Relaxed structures from a DFT study of an O vacancy holding one H in amorphous InGaZnO4 of low density (5.24 g/cm³)

They can include metastable forms and reference structures, such as a clean host or a free molecule. Learned potentials proposed many of the starting structures, and made any amorphous part.

A periodic cell (24 Ga, 1 H, 24 In, 95 O and 24 Zn atoms, charge +1), relaxed in r2SCAN:
168
Lattice="13.3354 0 0 0 13.3354 0 0 0 13.3354" pbc="T T T"
O 6.275 9.018 0.103
In 12.912 9.616 0.249
O 9.451 1.834 0.282
O 4.696 3.326 0.537
Zn 7.454 7.442 0.489
O 6.768 0.517 0.599
Ga 9.101 3.617 0.595
Ga 5.68 4.913 0.627
In 1.135 6.654 0.643
O 3.159 6.938 0.616
O 4.443 11.36 0.553
O 10.975 9.981 0.841
Zn 5.038 13.1 0.79
Zn 0.133 3.424 0.904
O 7.288 3.907 1.056
Zn 6.145 2.258 1.215
Ga 1.98 0.903 1.305
O 11.666 0.183 1.452
O 1.797 2.708 1.47
O 8.909 12.42 1.536
O 0.127 8.169 1.681
In 5.616 10.076 1.745
O 3.69 0.586 1.875
In 10.829 11.658 2.01
In 3.416 3.773 2.172
O 12.202 2.861 2.28
O 9.61 4.185 2.308
O 4.945 5.302 2.31
O 7.772 6.748 2.282
O 3.999 8.93 2.41
O 13.028 10.831 2.491
O 1.952 5.413 2.615
O 0.844 0.283 2.692
In 3.685 6.873 2.724
In 7.503 13.315 2.726
Ga 12.515 1.14 2.784
Zn 7.827 4.878 2.823
O 5.89 11.906 2.999
O 6.092 1.5 3.145
Ga 13.239 9.101 3.239
Ga 11.146 4.064 3.259
O 12.336 5.51 3.334
O 6.892 9.38 3.29
O 2.678 11.534 3.412
Ga 0.883 11.911 3.431
Ga 3.097 9.77 3.749
Ga 7.595 7.759 3.788
In 4.198 13.015 3.769
Ga 0.685 4.9 3.864
O 10.348 11.381 4.02
O 4.035 3.224 4.156
O 1.481 9.05 4.208
O 6.974 4.112 4.401
O 11.9 0.895 4.464
Ga 5.801 2.738 4.489
O 0.815 3.195 4.549
O 12.029 8.584 4.478
O 8.076 0.209 4.818
O 3.487 7.057 4.82
O 9.044 8.293 4.807
Zn 10.438 9.627 4.841
Zn 12.127 6.688 4.88
In 6.443 10.632 4.878
O 11.116 3.625 5.033
O 4.369 9.873 5.049
O 6.564 6.888 5.126
O 2.973 0.559 5.152
O 0.187 11.669 5.168
Ga 9.411 12.337 5.287
In 2.569 2.528 5.405
O 0.645 5.844 5.494
Zn 1.742 7.491 5.469
Zn 12.566 2.494 5.594
O 9.022 5.579 5.643
O 5.408 12.367 5.731
Ga 12.378 13.001 5.72
Ga 7.228 5.267 5.812
O 8.208 11.121 5.95
Ga 6.728 0.25 6.212
O 5.959 1.974 6.215
In 4.918 7.8 6.175
Ga 9.396 7.26 6.289
Zn 10.492 4.612 6.496
O 10.743 12.699 6.527
O 11.186 6.763 6.609
Zn 0.752 10.327 6.576
Zn 2.053 13.13 6.605
O 0.249 0.711 6.657
O 6.185 9.538 6.791
O 0.754 8.385 6.892
Zn 0.863 4.59 7.022
O 10.333 9.55 6.983
In 4.276 10.705 6.989
O 2.268 11.347 7.207
O 2.064 2.923 7.354
O 12.788 3.197 7.505
O 7.163 4.572 7.527
In 12.068 8.406 7.616
O 3.57 8.726 7.622
In 8.142 9.779 7.57
O 8.372 7.704 7.747
O 5.225 6.431 7.77
Zn 10.989 11.255 7.767
O 7.345 0.017 7.944
O 12.725 10.446 8.125
Ga 0.782 1.702 8.174
In 5.846 2.823 8.236
O 10.218 4.124 8.317
O 1.752 5.562 8.46
O 2.2 0.432 8.594
H 4.476 3.988 8.724
In 1.682 7.809 8.741
Zn 3.75 5.69 8.773
Ga 8.504 4.336 8.882
In 6.871 6.847 8.926
Ga 11.683 3.076 9.039
O 4.506 11.234 8.996
In 8.695 1.111 9.127
O 10.605 1.577 9.344
O 5.087 1.151 9.371
O 7.61 2.806 9.392
O 12.964 7.715 9.368
O 7.969 10.633 9.444
In 2.235 11.758 9.355
O 10.763 11.862 9.614
In 6.064 12.577 9.636
O 13.08 1.568 9.726
Zn 3.301 1.655 9.729
In 4.254 8.967 9.665
Zn 1.178 4.33 9.835
O 2.021 9.69 9.827
O 8.184 5.716 10.038
O 3.259 7.118 10.001
O 6.214 8.411 10.111
Zn 12.492 10.71 10.112
O 12.593 4.232 10.204
Zn 11.723 0.212 10.319
Ga 9.15 11.639 10.427
O 2.092 2.838 10.586
O 0.329 12.187 10.565
O 8.078 13.206 10.702
Ga 12.42 7.798 11.098
O 3.042 12.183 11.338
O 5.95 11.4 11.393
Zn 0.631 1.937 11.511
O 11.781 9.527 11.507
In 7.17 9.615 11.536
Zn 9.232 6.335 11.573
O 11.175 6.614 11.575
Zn 1.937 9.181 11.724
O 3.902 9.252 11.833
O 10.706 13.317 12.049
In 11.772 4.659 12.062
O 8.819 10.973 12.117
Ga 4.296 11.053 12.108
Ga 1.335 12.252 12.135
O 0.547 7.929 12.284
O 8.638 8.083 12.309
O 9.732 4.604 12.545
Zn 10.018 9.451 12.608
O 12.415 2.514 12.696
O 6.017 6.34 12.945
Zn 4.606 7.717 12.898
O 1.225 10.633 12.949
In 8.615 13.214 12.892
O 1.254 0.544 12.962
Ga 11.203 1.233 13.296
O 0.037 5.074 13.332

A periodic cell (24 Ga, 1 H, 24 In, 95 O and 24 Zn atoms, charge +1), relaxed in HSE06:
168
Lattice="13.3354 0 0 0 13.3354 0 0 0 13.3354" pbc="T T T"
O 6.291 9.044 0.099
In 12.898 9.624 0.23
O 9.442 1.851 0.284
O 4.71 3.33 0.545
Zn 7.447 7.457 0.483
O 6.765 0.517 0.572
Ga 9.113 3.635 0.59
Ga 5.676 4.921 0.631
In 1.117 6.669 0.613
O 3.122 6.969 0.642
O 4.497 11.355 0.55
O 10.976 10.013 0.827
Zn 5.038 13.109 0.827
Zn 0.15 3.413 0.908
O 7.306 3.948 1.035
Zn 6.2 2.28 1.182
Ga 1.986 0.893 1.326
O 11.643 0.178 1.458
O 1.817 2.696 1.485
O 8.896 12.446 1.542
O 0.072 8.155 1.633
In 5.637 10.075 1.753
O 3.682 0.552 1.924
In 10.799 11.66 2.008
In 3.432 3.764 2.178
O 12.219 2.844 2.287
O 9.631 4.193 2.3
O 4.922 5.31 2.299
O 7.772 6.773 2.288
O 4.049 8.911 2.431
O 13.019 10.812 2.494
O 1.973 5.39 2.638
O 0.831 0.254 2.685
In 3.667 6.865 2.736
In 7.495 13.323 2.732
Ga 12.51 1.12 2.783
Zn 7.854 4.896 2.817
O 5.878 11.927 3.008
O 6.189 1.568 3.099
Ga 13.235 9.075 3.202
Ga 11.161 4.048 3.257
O 12.351 5.484 3.346
O 6.901 9.41 3.308
O 2.651 11.491 3.414
Ga 0.864 11.885 3.433
Ga 3.103 9.735 3.746
Ga 7.594 7.779 3.792
In 4.153 12.943 3.798
Ga 0.701 4.892 3.877
O 10.323 11.367 4.005
O 1.495 8.968 4.123
O 4.053 3.19 4.151
O 6.966 4.143 4.391
O 12.037 8.566 4.447
O 11.919 0.882 4.468
Ga 5.831 2.74 4.471
O 0.834 3.199 4.58
O 8.071 0.185 4.824
O 3.505 7.08 4.831
O 9.049 8.292 4.803
Zn 10.456 9.61 4.826
Zn 12.137 6.681 4.878
In 6.432 10.635 4.896
O 11.113 3.604 5.027
O 6.568 6.908 5.131
O 4.354 9.9 5.058
O 2.972 0.542 5.167
O 0.181 11.655 5.174
Ga 9.404 12.313 5.287
In 2.587 2.51 5.398
O 0.656 5.842 5.497
Zn 1.742 7.493 5.468
Zn 12.573 2.487 5.596
O 9.021 5.595 5.639
O 5.406 12.363 5.736
Ga 12.378 12.989 5.724
Ga 7.23 5.285 5.802
O 8.194 11.118 5.97
Ga 6.728 0.24 6.215
O 5.978 1.97 6.198
In 4.929 7.796 6.191
Ga 9.406 7.269 6.286
Zn 10.466 4.598 6.474
O 10.744 12.665 6.512
O 11.19 6.775 6.604
Zn 0.741 10.356 6.634
Zn 2.052 13.144 6.641
O 0.233 0.688 6.681
O 6.18 9.538 6.79
O 0.762 8.401 6.898
Zn 0.883 4.574 7.017
O 10.338 9.533 6.978
In 4.268 10.691 7.002
O 2.275 11.357 7.235
O 2.06 2.897 7.336
O 12.792 3.186 7.52
O 7.163 4.557 7.497
In 12.072 8.4 7.614
O 3.59 8.723 7.633
In 8.14 9.766 7.565
O 8.358 7.7 7.729
O 5.242 6.435 7.787
Zn 10.97 11.24 7.781
O 7.317 0.016 7.961
O 12.702 10.431 8.142
Ga 0.758 1.695 8.184
In 5.85 2.836 8.203
O 10.203 4.138 8.302
O 1.749 5.561 8.459
O 2.19 0.442 8.618
H 4.466 3.951 8.681
In 1.675 7.815 8.745
Zn 3.744 5.707 8.763
Ga 8.49 4.346 8.861
In 6.875 6.875 8.936
Ga 11.658 3.09 9.028
O 4.504 11.263 8.984
In 8.654 1.119 9.14
O 10.558 1.605 9.312
O 5.081 1.192 9.373
O 7.595 2.821 9.374
O 12.965 7.718 9.359
In 2.261 11.766 9.377
O 8.073 10.516 9.471
O 10.761 11.883 9.624
In 6.005 12.634 9.648
O 13.05 1.554 9.734
Zn 3.287 1.702 9.71
In 4.241 8.959 9.677
Zn 1.146 4.351 9.844
O 2.049 9.689 9.821
O 8.18 5.726 10.017
O 3.24 7.124 9.995
O 6.195 8.417 10.114
Zn 12.491 10.746 10.124
O 12.563 4.22 10.213
Zn 11.648 0.258 10.309
Ga 9.147 11.634 10.431
O 2.064 2.857 10.585
O 0.392 12.159 10.57
O 8.065 13.194 10.688
Ga 12.42 7.809 11.086
O 5.961 11.388 11.345
O 3.073 12.166 11.358
Zn 0.622 1.924 11.509
O 11.784 9.531 11.508
In 7.185 9.613 11.519
Zn 9.25 6.341 11.551
O 11.193 6.611 11.559
Zn 1.939 9.199 11.723
O 3.907 9.253 11.838
O 10.671 0.014 12.052
In 11.783 4.667 12.071
Ga 4.334 11.041 12.114
O 8.809 10.993 12.126
Ga 1.369 12.244 12.148
O 0.549 7.932 12.259
O 8.64 8.086 12.298
O 9.756 4.614 12.545
Zn 10.008 9.466 12.608
O 12.416 2.506 12.712
Zn 4.589 7.723 12.918
In 8.604 13.219 12.896
O 1.286 0.531 12.975
O 5.996 6.354 12.96
O 1.216 10.63 12.96
Ga 11.187 1.244 13.31
O 0.047 5.069 13.334

A periodic cell (24 Ga, 24 In, 96 O and 24 Zn atoms), relaxed in r2SCAN:
168
Lattice="13.3354 0 0 0 13.3354 0 0 0 13.3354" pbc="T T T"
Ga 11.198 1.202 0.019
O 0.024 5.046 0.05
O 6.284 8.99 0.129
O 9.441 1.797 0.33
In 12.916 9.591 0.277
Zn 7.452 7.415 0.525
O 6.767 0.474 0.627
O 4.697 3.29 0.579
Ga 9.096 3.582 0.633
O 4.463 11.316 0.596
Ga 5.676 4.879 0.661
In 1.136 6.627 0.661
O 3.16 6.906 0.655
Zn 5.035 13.064 0.834
Zn 0.139 3.384 0.937
O 10.981 9.941 0.893
O 7.286 3.877 1.092
Zn 6.153 2.22 1.242
Ga 1.982 0.866 1.354
O 11.665 0.151 1.508
O 1.8 2.672 1.515
O 8.913 12.382 1.579
O 0.117 8.133 1.7
In 5.637 10.038 1.782
O 3.692 0.544 1.926
In 10.836 11.622 2.054
In 3.419 3.739 2.212
O 12.196 2.818 2.308
O 9.608 4.151 2.345
O 4.944 5.274 2.344
O 7.773 6.718 2.318
O 4.019 8.894 2.448
O 13.037 10.799 2.526
O 0.849 0.244 2.743
O 1.956 5.378 2.651
Ga 12.524 1.107 2.837
In 3.679 6.841 2.764
In 7.506 13.275 2.764
Zn 7.828 4.849 2.861
O 5.89 11.873 3.043
O 6.119 1.479 3.165
Ga 11.149 4.026 3.29
Ga 13.242 9.064 3.261
O 6.909 9.35 3.33
O 12.332 5.474 3.358
O 2.677 11.496 3.463
Ga 0.881 11.873 3.489
Ga 7.597 7.723 3.829
Ga 3.107 9.731 3.784
In 4.194 12.973 3.827
Ga 0.681 4.865 3.894
O 10.351 11.337 4.057
O 4.053 3.19 4.189
O 1.495 8.984 4.201
O 6.976 4.087 4.436
O 11.918 0.855 4.519
Ga 5.819 2.697 4.524
O 0.812 3.15 4.547
O 12.028 8.544 4.494
O 9.055 8.247 4.838
O 8.083 0.151 4.852
Zn 12.129 6.654 4.905
O 3.486 7.028 4.859
Zn 10.443 9.587 4.882
In 6.443 10.589 4.925
O 11.123 3.579 5.058
O 4.372 9.842 5.089
O 2.982 0.558 5.194
O 6.565 6.857 5.165
O 0.172 11.615 5.211
Ga 9.416 12.284 5.331
In 2.573 2.534 5.442
O 0.635 5.816 5.517
Zn 1.739 7.464 5.509
Zn 12.583 2.459 5.643
O 9.034 5.535 5.653
O 5.409 12.33 5.768
Ga 12.391 12.962 5.782
Ga 7.237 5.239 5.85
O 8.218 11.057 5.986
O 6.01 1.928 6.231
In 4.908 7.75 6.238
Ga 6.741 0.2 6.256
Ga 9.403 7.21 6.32
Zn 10.501 4.565 6.52
O 11.195 6.733 6.637
O 10.742 12.66 6.568
O 0.247 0.664 6.73
Zn 0.773 10.342 6.671
Zn 2.116 13.187 6.71
O 6.183 9.506 6.841
O 0.754 8.386 6.917
O 10.338 9.518 7.015
In 4.273 10.678 7.032
Zn 0.812 4.587 7.087
O 1.974 2.922 7.348
O 2.287 11.379 7.265
O 12.738 3.168 7.537
O 7.18 4.567 7.572
In 12.072 8.386 7.639
O 3.55 8.717 7.645
In 8.145 9.718 7.615
O 5.185 6.425 7.838
O 8.366 7.641 7.767
Zn 10.977 11.223 7.821
O 7.382 13.246 7.968
Ga 0.773 1.683 8.239
O 12.721 10.432 8.162
In 5.901 2.787 8.265
O 10.218 4.112 8.339
O 1.628 5.595 8.512
O 2.254 0.506 8.653
In 1.678 7.779 8.771
Ga 8.519 4.311 8.928
Zn 3.746 5.549 8.938
O 4.276 3.741 8.972
In 6.85 6.783 8.953
O 4.516 11.199 9.041
In 8.691 1.042 9.145
Ga 11.658 3.047 9.08
O 5.114 1.104 9.376
O 10.587 1.547 9.384
O 7.666 2.766 9.427
O 12.946 7.737 9.409
In 2.304 11.813 9.417
O 8.108 10.438 9.544
Zn 3.38 2.063 9.599
In 4.247 8.915 9.689
O 10.787 11.844 9.665
In 6.004 12.607 9.711
O 13.054 1.545 9.774
O 2.027 9.698 9.845
Zn 1.122 4.381 9.906
O 3.234 7.088 10.038
O 8.191 5.692 10.08
O 6.202 8.355 10.149
Zn 12.543 10.691 10.144
O 12.519 4.227 10.242
Zn 11.711 0.197 10.366
Ga 9.181 11.583 10.482
O 0.372 12.172 10.603
O 1.991 2.904 10.676
O 8.088 13.139 10.729
Ga 12.411 7.785 11.137
O 5.971 11.348 11.417
O 3.075 12.139 11.418
In 7.196 9.566 11.54
Zn 0.624 1.913 11.559
Zn 9.233 6.312 11.607
O 11.175 6.606 11.649
O 11.794 9.523 11.554
Zn 1.933 9.166 11.727
O 3.901 9.206 11.868
In 11.758 4.633 12.114
O 10.71 13.286 12.103
Ga 4.326 10.993 12.153
O 8.83 10.953 12.186
Ga 1.361 12.223 12.183
O 0.554 7.901 12.305
O 8.648 8.054 12.355
O 9.721 4.581 12.591
O 12.4 2.484 12.749
Zn 10.023 9.425 12.658
Zn 4.604 7.681 12.924
In 8.616 13.163 12.928
O 1.244 0.505 13.022
O 6.016 6.309 12.986
O 1.233 10.599 12.988

A periodic cell (24 Ga, 1 H, 24 In, 95 O and 24 Zn atoms, net moment 1 μB), relaxed in r2SCAN:
168
Lattice="13.3354 0 0 0 13.3354 0 0 0 13.3354" pbc="T T T"
O -0.001 5.035 0.013
Ga 11.126 1.207 0.05
O 6.19 8.908 0.144
In 12.867 9.626 0.222
O 9.372 1.787 0.397
O 6.728 0.479 0.525
O 4.421 11.319 0.531
O 4.658 3.297 0.558
In 1.1 6.645 0.567
O 3.112 6.909 0.649
Zn 7.365 7.345 0.563
Ga 9.045 3.574 0.65
Ga 5.62 4.884 0.653
Zn 0.168 3.375 0.896
O 10.912 9.88 0.863
Zn 5.016 13.055 0.858
Zn 6.148 2.237 1.146
O 7.254 3.926 1.079
Ga 2.03 0.884 1.3
O 1.816 2.683 1.502
O 8.831 12.29 1.483
O 11.554 0.181 1.571
O 0.076 8.141 1.604
In 5.575 10.042 1.735
O 3.7 0.534 1.977
In 10.763 11.594 1.964
In 3.431 3.715 2.247
O 12.212 2.884 2.291
O 9.623 4.225 2.307
O 7.758 6.73 2.349
O 4.926 5.283 2.35
O 12.921 10.754 2.425
O 4.011 8.88 2.463
O 0.782 0.301 2.599
O 2.01 5.361 2.699
In 7.526 13.333 2.663
Ga 12.485 1.17 2.817
In 3.642 6.843 2.768
Zn 7.819 4.857 2.854
O 5.896 11.921 2.933
O 6.284 1.607 3.03
O 2.495 11.435 3.041
Ga 11.175 4.12 3.236
Ga 13.181 9.02 3.193
O 6.856 9.348 3.274
Ga 0.76 11.907 3.256
O 12.417 5.512 3.361
Ga 2.967 9.751 3.669
Ga 7.555 7.75 3.844
In 4.075 12.689 3.815
Ga 0.751 4.907 3.952
O 10.424 11.337 4.004
O 1.43 8.905 4.118
O 4.065 3.112 4.205
O 6.984 4.09 4.422
O 11.984 8.5 4.438
O 11.949 1.014 4.542
Ga 5.856 2.669 4.46
O 8.218 0.191 4.707
O 0.886 3.203 4.661
Zn 10.458 9.589 4.847
O 4.161 10.507 4.841
In 6.447 10.678 4.785
Zn 12.148 6.635 4.94
O 3.48 7.215 4.859
O 8.968 8.342 4.895
O 11.123 3.7 5.011
O 0.28 11.868 5.05
O 2.938 0.399 5.161
O 6.535 6.838 5.159
Ga 9.484 12.293 5.246
In 2.622 2.382 5.474
O 9.049 5.59 5.538
Zn 12.56 2.599 5.609
O 0.682 5.886 5.567
Zn 1.741 7.62 5.624
Ga 12.383 13.052 5.734
Ga 7.265 5.238 5.808
O 5.555 12.38 5.773
O 8.214 11.136 5.886
Ga 6.937 0.196 6.132
O 6.116 1.874 6.129
Zn 1.717 12.693 6.176
Ga 9.404 7.223 6.3
In 4.92 7.657 6.284
Zn 10.388 4.55 6.497
O 10.774 12.674 6.522
O 11.184 6.764 6.645
O 6.161 9.475 6.561
O 0.281 0.553 6.855
In 4.343 10.721 6.928
Zn 0.857 4.58 7.048
O 10.383 9.594 6.965
O 0.831 8.375 7.153
O 2.076 2.975 7.375
In 8.148 9.729 7.421
O 12.758 3.164 7.518
O 3.589 8.812 7.495
O 7.207 4.862 7.585
In 12.093 8.431 7.615
O 2.486 11.653 7.553
O 8.373 7.697 7.752
Zn 11.051 11.266 7.805
O 7.563 13.333 7.855
O 5.045 6.436 7.973
Zn 1.285 10.203 8.009
Ga 0.76 1.704 8.223
O 10.075 3.881 8.23
In 5.682 2.183 8.259
O 12.702 10.384 8.37
O 1.626 5.449 8.606
Ga 8.393 4.223 8.876
In 6.88 6.727 8.904
In 1.476 7.511 9.025
O 4.747 10.999 8.975
O 2.289 1.053 9.123
In 8.759 1.064 9.147
Ga 11.624 3.041 9.079
Zn 3.697 5.553 9.068
O 5.135 0.437 9.319
O 7.482 2.666 9.273
O 8.007 10.665 9.28
In 3.329 12.66 9.304
H 4.221 3.99 9.38
O 12.732 7.532 9.418
Zn 3.029 2.812 9.453
O 10.596 1.582 9.619
In 4.189 8.858 9.585
O 10.753 11.888 9.622
In 6.446 12.166 9.57
O 1.948 9.492 9.725
O 13.069 1.768 9.783
Zn 0.761 4.517 10.077
O 8.181 5.601 10.071
O 3.204 7.048 10.142
O 6.202 8.339 10.053
O 12.213 4.404 10.205
Zn 12.418 10.785 10.286
Ga 9.208 11.509 10.445
Zn 11.75 0.238 10.503
O 8.15 13.095 10.706
O 13.319 12.387 10.812
O 1.902 3.322 10.936
Ga 12.296 7.742 11.163
O 3.044 12.062 11.291
O 6.014 11.233 11.442
Zn 0.704 1.942 11.559
Zn 9.163 6.226 11.613
In 7.112 9.418 11.6
O 11.714 9.484 11.564
Zn 1.89 9.215 11.655
O 3.86 9.197 11.784
O 11.085 6.631 11.863
Ga 1.326 12.267 12.032
O 8.795 10.761 12.05
Ga 4.324 10.969 12.092
In 11.66 4.609 12.187
O 0.536 7.88 12.2
O 10.62 13.24 12.195
O 8.55 7.942 12.379
O 9.628 4.495 12.547
Zn 9.956 9.275 12.672
O 12.355 2.463 12.754
O 1.392 0.549 12.921
O 5.945 6.286 12.941
Zn 4.517 7.654 12.868
O 1.166 10.633 12.855
In 8.558 13.158 12.878

A periodic cell (24 Ga, 1 H, 24 In, 95 O and 24 Zn atoms, net moment 1 μB), relaxed in HSE06:
168
Lattice="13.3354 0 0 0 13.3354 0 0 0 13.3354" pbc="T T T"
O 13.315 5.046 0.041
Ga 11.124 1.224 0.062
O 6.181 8.905 0.175
In 12.85 9.646 0.215
O 9.372 1.819 0.396
O 6.711 0.501 0.497
In 1.079 6.662 0.537
O 4.449 11.311 0.525
O 4.654 3.309 0.565
Zn 7.352 7.337 0.591
Ga 9.049 3.604 0.656
Ga 5.608 4.892 0.659
O 3.074 6.93 0.679
O 10.904 9.919 0.837
Zn 5.005 13.062 0.838
Zn 0.164 3.381 0.914
Zn 6.163 2.263 1.128
O 7.258 3.959 1.071
Ga 2.025 0.885 1.302
O 1.819 2.682 1.504
O 8.81 12.333 1.452
O 11.529 0.18 1.576
O 0.045 8.146 1.565
In 5.568 10.042 1.753
In 10.723 11.605 1.947
O 3.688 0.509 1.971
In 3.424 3.726 2.243
O 12.197 2.867 2.294
O 9.626 4.236 2.311
O 4.902 5.298 2.342
O 7.755 6.748 2.383
O 12.912 10.748 2.421
O 4.026 8.874 2.491
O 0.763 0.286 2.576
In 7.505 0.004 2.653
O 2.024 5.348 2.733
Ga 12.475 1.157 2.819
In 3.624 6.844 2.783
Zn 7.828 4.87 2.866
O 5.884 11.936 2.941
O 6.323 1.643 3.005
O 2.479 11.415 3.027
Ga 11.171 4.105 3.244
Ga 13.179 9.013 3.163
Ga 0.75 11.898 3.246
O 6.851 9.373 3.293
O 12.415 5.487 3.38
Ga 2.963 9.745 3.676
In 4.043 12.668 3.797
Ga 7.546 7.772 3.867
Ga 0.754 4.899 3.963
O 10.373 11.314 3.967
O 1.428 8.877 4.082
O 4.062 3.099 4.178
Ga 5.859 2.683 4.439
O 6.973 4.115 4.432
O 11.983 8.486 4.398
O 11.966 1.005 4.547
O 8.22 0.185 4.684
O 0.887 3.194 4.653
Zn 10.471 9.575 4.833
O 4.132 10.54 4.846
In 6.434 10.7 4.792
Zn 12.152 6.634 4.942
O 3.489 7.235 4.866
O 8.957 8.356 4.916
O 11.096 3.675 5.011
O 0.288 11.877 5.04
O 2.934 0.395 5.136
O 6.537 6.849 5.177
Ga 9.485 12.287 5.226
In 2.629 2.373 5.448
Zn 12.56 2.605 5.604
O 9.054 5.607 5.553
O 0.688 5.878 5.569
Zn 1.734 7.614 5.613
Ga 12.4 13.055 5.743
Ga 7.27 5.253 5.819
O 5.561 12.375 5.789
O 8.192 11.183 5.905
Ga 6.936 0.206 6.1
O 6.093 1.867 6.084
Zn 1.729 12.693 6.178
Ga 9.415 7.236 6.314
In 4.924 7.657 6.293
Zn 10.354 4.518 6.497
O 6.157 9.48 6.537
O 10.786 12.642 6.49
O 11.193 6.795 6.645
O 0.287 0.528 6.879
In 4.348 10.72 6.933
O 10.392 9.592 6.956
Zn 0.883 4.564 7.051
O 0.84 8.369 7.157
O 2.08 2.951 7.332
In 8.143 9.737 7.387
O 12.767 3.159 7.512
O 3.619 8.818 7.502
O 7.243 4.883 7.592
In 12.105 8.436 7.62
O 2.495 11.651 7.559
O 8.375 7.724 7.753
Zn 11.048 11.261 7.808
O 7.458 0.181 7.876
O 5.074 6.44 7.971
Zn 1.293 10.196 8.02
Ga 0.793 1.706 8.214
In 5.774 2.068 8.266
O 10.081 3.886 8.251
O 12.704 10.376 8.37
O 1.634 5.436 8.614
Ga 8.401 4.241 8.896
In 6.896 6.744 8.901
In 1.485 7.495 9.019
O 4.74 11.002 8.972
O 2.314 1.05 9.119
Ga 11.643 3.029 9.066
Zn 3.721 5.533 9.059
In 8.754 1.089 9.196
O 8.002 10.776 9.171
O 7.508 2.695 9.342
In 3.326 12.649 9.316
O 5.118 0.425 9.43
H 4.243 3.958 9.387
O 12.747 7.535 9.407
O 10.631 1.529 9.522
Zn 3.077 2.761 9.581
In 4.197 8.849 9.584
O 10.746 11.859 9.633
In 6.421 12.159 9.604
O 1.958 9.469 9.719
O 13.096 1.77 9.774
O 6.219 8.357 10.046
Zn 0.787 4.49 10.077
O 8.189 5.631 10.068
O 3.218 7.045 10.11
O 12.233 4.368 10.219
Zn 12.408 10.781 10.286
Ga 9.182 11.5 10.422
Zn 11.75 0.224 10.489
O 8.149 13.095 10.724
O 13.308 12.378 10.836
O 1.905 3.315 10.999
Ga 12.313 7.734 11.15
O 3.037 12.034 11.293
O 6.014 11.19 11.441
Zn 0.691 1.932 11.572
Zn 9.172 6.224 11.62
Zn 1.891 9.211 11.646
In 7.095 9.375 11.641
O 11.738 9.465 11.574
O 11.101 6.624 11.835
O 3.862 9.184 11.783
O 8.786 10.673 11.973
Ga 1.325 12.256 12.04
Ga 4.326 10.95 12.093
In 11.675 4.615 12.182
O 0.556 7.853 12.166
O 10.594 13.288 12.189
O 8.542 7.912 12.419
O 9.656 4.5 12.555
Zn 9.96 9.252 12.657
O 12.357 2.464 12.769
O 1.153 10.621 12.849
O 1.403 0.533 12.926
Zn 4.491 7.648 12.893
In 8.551 13.247 12.874
O 5.924 6.294 12.955
